Relaxed point defects in Ti4Al3 (P6/mmm)

Each is one defect in a periodic cell, named by the atoms that it adds and removes. Nearby atoms may have rearranged, and its site needn't be the most stable one. Unless it was free, the lattice is the bulk crystal's, which may come from another functional.

One Ti vacancy (Al24Ti31, net moment 1.4 μB), relaxed in r2SCAN:
55
Lattice="0 0 9.8684 5.1452 8.9117 0 -10.2904 0 0" pbc="T T T"
Ti -5.145 0 1.163
Ti -2.573 4.456 1.163
Ti 2.573 4.456 1.163
Al -7.7 0 2.434
Al -2.59 0 2.434
Al -1.295 2.243 2.434
Al 1.295 2.243 2.434
Al -3.85 6.669 2.434
Al 3.85 6.669 2.434
Al -6.428 2.23 2.483
Al -3.862 2.23 2.483
Al -5.145 4.452 2.483
Al 0 4.46 2.483
Al -1.283 6.682 2.483
Al 1.283 6.682 2.483
Ti 0 0 3.568
Ti -5.145 0 3.825
Ti -2.573 4.456 3.825
Ti 2.573 4.456 3.825
Ti -7.761 1.46 4.918
Ti -2.529 1.46 4.918
Ti 0 2.921 4.918
Ti -5.145 2.971 4.932
Ti 0 5.941 4.932
Ti -5.145 5.991 4.918
Ti -2.616 7.451 4.918
Ti 2.616 7.451 4.918
Ti -5.145 0 6.05
Ti -2.573 4.456 6.05
Ti 2.573 4.456 6.05
Ti 0 0 6.136
Al -7.732 0 7.434
Al -2.558 0 7.434
Al -6.433 2.227 7.375
Al -3.857 2.227 7.375
Al -1.279 2.215 7.434
Al 1.279 2.215 7.434
Al -5.145 4.458 7.375
Al 0 4.454 7.375
Al -3.866 6.696 7.434
Al -1.288 6.685 7.375
Al 1.288 6.685 7.375
Al 3.866 6.696 7.434
Ti -5.145 0 8.691
Ti -2.573 4.456 8.691
Ti 2.573 4.456 8.691
Ti 0 0 9.117
Ti -7.648 1.526 9.865
Ti -2.642 1.526 9.865
Ti -5.145 2.971 9.865
Ti 0 3.051 9.865
Ti -5.145 5.861 9.865
Ti 0 5.941 9.865
Ti -2.503 7.386 9.865
Ti 2.503 7.386 9.865

One Al vacancy (Al23Ti32, net moment 2.5 μB), relaxed in r2SCAN:
55
Lattice="0 0 9.8684 5.1452 8.9117 0 -10.2904 0 0" pbc="T T T"
Ti -2.573 1.477 0.002
Ti -5.157 2.959 0.007
Ti 0.012 2.959 0.007
Ti -5.133 5.953 0.007
Ti -0.012 5.953 0.007
Ti 2.573 7.435 0.002
Ti -5.07 0 1.133
Ti -0.075 0 1.133
Ti -7.718 4.416 1.146
Ti -2.573 4.496 1.146
Al -2.573 0 2.467
Al -8.992 2.125 2.467
Al -6.443 2.125 2.467
Al -3.855 2.245 2.467
Al -1.291 2.245 2.467
Al -5.145 4.456 2.467
Al 0 4.456 2.467
Al -6.436 6.667 2.467
Al 1.291 6.667 2.467
Al -3.847 6.787 2.467
Al -1.298 6.787 2.467
Ti -5.07 0 3.801
Ti -0.075 0 3.801
Ti -7.718 4.416 3.789
Ti -2.573 4.496 3.789
Ti -7.718 1.508 4.944
Ti -2.573 1.477 4.933
Ti -5.157 2.959 4.928
Ti 0.012 2.959 4.928
Ti -5.133 5.953 4.928
Ti -0.012 5.953 4.928
Ti -2.573 7.404 4.944
Ti 2.573 7.435 4.933
Ti -5.139 0 6.067
Ti -0.006 0 6.067
Ti -7.718 4.443 6.066
Ti -2.573 4.469 6.066
Al -7.718 0 7.401
Al -2.573 0 7.401
Al -6.43 2.225 7.401
Al -3.858 2.229 7.401
Al -1.287 2.229 7.401
Al 1.285 2.225 7.401
Al -5.145 4.456 7.401
Al 0 4.456 7.401
Al -3.86 6.687 7.401
Al -1.285 6.687 7.401
Al 1.287 6.682 7.401
Al 3.858 6.682 7.401
Ti -5.139 0 8.736
Ti -0.006 0 8.736
Ti -7.718 4.443 8.736
Ti -2.573 4.469 8.736
Ti -7.718 1.508 9.858
Ti -2.573 7.404 9.858

One interstitial O atom (Al24OTi32, net moment 2.8 μB), relaxed in r2SCAN with the lattice free:
57
Lattice="0 0 9.9781 5.1458 8.9129 0 -10.3057 0.0081 0" pbc="T T T"
Ti -2.581 4.44 1.159
Ti 2.579 4.467 1.163
Ti -0.024 8.906 1.159
Ti 0.03 0.051 1.253
Al -6.451 2.221 2.483
Al -3.878 2.217 2.498
Al -1.301 2.22 2.503
Al 1.289 2.232 2.501
Al -5.164 4.444 2.478
Al -0.011 4.445 2.483
Al -3.877 6.676 2.509
Al -1.301 6.671 2.499
Al 1.271 6.671 2.478
Al -2.587 8.905 2.503
Al 2.56 8.901 2.509
Al 3.835 6.643 2.639
Ti -2.591 4.444 3.842
Ti 2.558 4.43 3.85
Ti -0.016 8.899 3.842
Ti 5.138 8.899 3.867
Ti -7.731 1.477 4.978
Ti -2.591 1.474 4.978
Ti -5.164 2.954 4.978
Ti -0.016 2.964 4.978
Ti -5.147 5.888 4.978
Ti -0.019 5.926 4.978
Ti -2.588 7.414 4.978
Ti 2.513 7.408 4.978
Ti -2.591 4.444 6.113
Ti 2.558 4.43 6.106
Ti -0.016 8.899 6.113
Ti 5.138 8.899 6.089
Al 3.835 6.643 7.317
Al -3.877 6.676 7.447
Al 2.56 8.901 7.447
Al -6.451 2.221 7.472
Al -3.878 2.217 7.457
Al -1.301 2.22 7.453
Al 1.289 2.232 7.455
Al -5.164 4.444 7.478
Al -0.011 4.445 7.472
Al -1.301 6.671 7.457
Al 1.271 6.671 7.478
Al -2.587 8.905 7.453
Ti 0.03 0.051 8.702
Ti -2.581 4.44 8.797
Ti 2.579 4.467 8.793
Ti -0.024 8.906 8.797
Ti -7.77 1.444 9.967
Ti -2.644 1.566 9.967
Ti -5.153 2.945 9.967
Ti -0.024 2.914 9.967
Ti -5.186 5.888 9.967
Ti -0.033 5.931 9.967
Ti -2.482 7.414 9.967
Ti 2.533 7.374 9.967
O 4.435 7.682 9.967
